Relaxed point defects in BeTe (P63mc)

Each is one defect in a periodic cell, named by the atoms that it adds and removes. Nearby atoms may have rearranged, and its site needn't be the most stable one. Unless it was free, the lattice is the bulk crystal's, which may come from another functional.

One interstitial H atom (Be28HTe28, charge +1), loosely relaxed in r2SCAN:
57
Lattice="-7.9873 -6.9172 0 -9.9842 3.4586 0 0 0 -13.1091" pbc="T T T"
Te -8.007 -6.891 -10.655
Te -14.001 -3.447 -10.674
Te -10.031 -3.425 -10.711
Te -5.993 -3.428 -10.703
Te -12.009 0.016 -10.679
Te -8.008 0.014 -10.676
Te -4.01 0.015 -10.673
Be -8.014 -4.543 -9.985
Be -12.003 -4.592 -9.865
Be -13.999 -1.137 -9.863
Be -10.01 -1.121 -9.875
Be -6.007 -1.126 -9.865
Be -2.014 -1.134 -9.873
Be -8.006 2.323 -9.87
Te -8.039 -4.277 -7.501
Te -12.001 -4.605 -7.397
Te -14.003 -1.163 -7.393
Te -2.047 -1.181 -7.394
Te -10.021 -1.096 -7.402
Te -6.011 -1.146 -7.389
Te -7.963 2.29 -7.396
H -8.427 -5.927 -7.144
Be -13.983 -3.461 -6.532
Be -10.102 -3.367 -6.53
Be -5.927 -3.44 -6.501
Be -12.025 -0.034 -6.526
Be -8.005 -0.022 -6.536
Be -4.019 0.012 -6.532
Be -9.984 3.009 -6.389
Te -13.986 -3.459 -4.107
Te -6.004 -3.457 -4.093
Te -10.001 -3.45 -4.11
Te -11.996 0.001 -4.1
Te -8.001 0.004 -4.105
Te -4.014 0.003 -4.109
Te -0.011 -0.007 -4.063
Be -10.021 -5.766 -3.29
Be -15.967 -2.313 -3.279
Be -12.003 -2.309 -3.281
Be -8.007 -2.305 -3.286
Be -4.005 -2.306 -3.282
Be -10 1.123 -3.254
Be -6.009 1.148 -3.28
Te -10.002 -5.755 -0.835
Te -15.99 -2.299 -0.826
Te -12.007 -2.295 -0.835
Te -8.005 -2.295 -0.837
Te -4.006 -2.293 -0.835
Te -10 1.158 -0.808
Te -6.006 1.158 -0.827
Be -8.004 -6.895 -0.01
Be -13.993 -3.448 -0.012
Be -10.008 -3.435 -0.041
Be -6.001 -3.436 -0.038
Be -12.001 0.014 -0.013
Be -7.997 0.014 -0.011
Be -4.008 0.016 -0.014

One interstitial H atom (Be28HTe28, charge -1), loosely relaxed in r2SCAN:
57
Lattice="-7.9873 -6.9172 0 -9.9842 3.4586 0 0 0 -13.1091" pbc="T T T"
Be -14.005 -3.472 -13.106
Be -10.029 -3.451 -13.051
Be -6.019 -3.472 -13.106
Be -12.001 -0.006 -13.106
Be -8.005 -0.045 -13.053
Be -4.03 -0.01 -13.102
Te -0.146 -0.057 -10.762
Te -10.005 -3.472 -10.658
Te -5.936 -3.47 -10.68
Te -13.97 -3.421 -10.68
Te -11.943 0.015 -10.676
Te -7.991 0.001 -10.657
Te -4.044 -0.014 -10.663
Be -11.982 -4.588 -9.876
Be -9.955 -1.185 -9.912
Be -6.061 -1.164 -9.876
Be -13.895 -1.113 -9.898
Be -2.066 -1.159 -9.831
Be -7.268 -5.117 -9.535
Be -16.069 -3.746 -9.543
H -16.132 -2.401 -9.027
Te -12.028 -4.617 -7.388
Te -13.979 -1.156 -7.395
Te -10.015 -1.163 -7.407
Te -6.025 -1.183 -7.391
Te -2.026 -1.154 -7.365
Te -8.023 -4.618 -7.289
Te -8.025 2.289 -7.289
Be -10.046 -3.46 -6.564
Be -8.023 -0.053 -6.566
Be -12.003 -0.021 -6.558
Be -4.042 -0.019 -6.569
Be -14.011 -3.466 -6.532
Be -6.003 -3.489 -6.534
Be -0.031 -0.012 -6.49
Te -14.004 -3.467 -4.088
Te -10.015 -3.472 -4.107
Te -6.004 -3.477 -4.091
Te -12.007 -0.009 -4.107
Te -8.018 -0.019 -4.11
Te -4.023 -0.01 -4.118
Te -0.045 -0.023 -4.073
Be -10.031 -5.782 -3.27
Be -16.011 -2.333 -3.27
Be -12.011 -2.321 -3.275
Be -8.014 -2.335 -3.275
Be -4.018 -2.321 -3.277
Be -10.014 1.117 -3.27
Be -6.023 1.125 -3.279
Te -10.04 -5.765 -0.827
Te -16.001 -2.326 -0.818
Te -12.019 -2.317 -0.829
Te -8.02 -2.34 -0.828
Te -4.019 -2.325 -0.826
Te -10.002 1.114 -0.828
Te -6.029 1.129 -0.825
Be -0.044 -0.014 -0.059

One interstitial H atom (Be28HTe28, atomic moments summing to 0.6 μB), loosely relaxed in r2SCAN:
57
Lattice="-7.9873 -6.9172 0 -9.9842 3.4586 0 0 0 -13.1091" pbc="T T T"
Be -8.01 -6.907 -13.094
Be -8.004 0 -13.107
Te -14.015 -3.455 -10.678
Te -10.04 -3.427 -10.719
Te -5.994 -3.431 -10.711
Te -12.016 0.021 -10.667
Te -8.015 0.007 -10.667
Te -4.014 0.021 -10.672
Te -8.009 -6.886 -10.636
Be -12.008 -4.583 -9.858
Be -8.019 -4.517 -9.934
Be -14.007 -1.143 -9.858
Be -10.022 -1.127 -9.855
Be -6.004 -1.129 -9.853
Be -2.022 -1.127 -9.841
Be -8.013 2.312 -9.836
Te -8.034 -4.137 -7.557
Te -11.995 -4.571 -7.396
Te -14.042 -1.168 -7.398
Te -2.073 -1.174 -7.385
Te -10.063 -1.064 -7.389
Te -5.957 -1.109 -7.388
Te -7.954 2.224 -7.38
H -7.922 -6 -6.952
Be -14.01 -3.474 -6.558
Be -10.077 -3.356 -6.562
Be -5.975 -3.392 -6.56
Be -7.991 -0.053 -6.558
Be -12.081 0.007 -6.552
Be -3.998 0.05 -6.548
Be -9.991 3.072 -6.45
Te -14.006 -3.469 -4.12
Te -10.007 -3.465 -4.126
Te -6.026 -3.475 -4.121
Te -12.012 -0.006 -4.105
Te -8.017 -0.01 -4.11
Te -4.017 0.01 -4.11
Te -10.007 3.413 -4.077
Be -10.005 -5.785 -3.294
Be -16.003 -2.335 -3.293
Be -12.015 -2.323 -3.302
Be -8.016 -2.318 -3.301
Be -4.028 -2.316 -3.307
Be -6.023 1.138 -3.287
Be -10.014 1.122 -3.245
Te -4.015 -2.297 -0.852
Te -10.007 -5.758 -0.829
Te -16.001 -2.301 -0.827
Te -12.019 -2.296 -0.847
Te -8.013 -2.303 -0.846
Te -10.011 1.138 -0.793
Te -6.013 1.149 -0.827
Be -14.004 -3.451 -0.013
Be -10.021 -3.435 -0.04
Be -6.004 -3.437 -0.034
Be -12.016 0.008 0.001
Be -4.011 0.011 -0.009
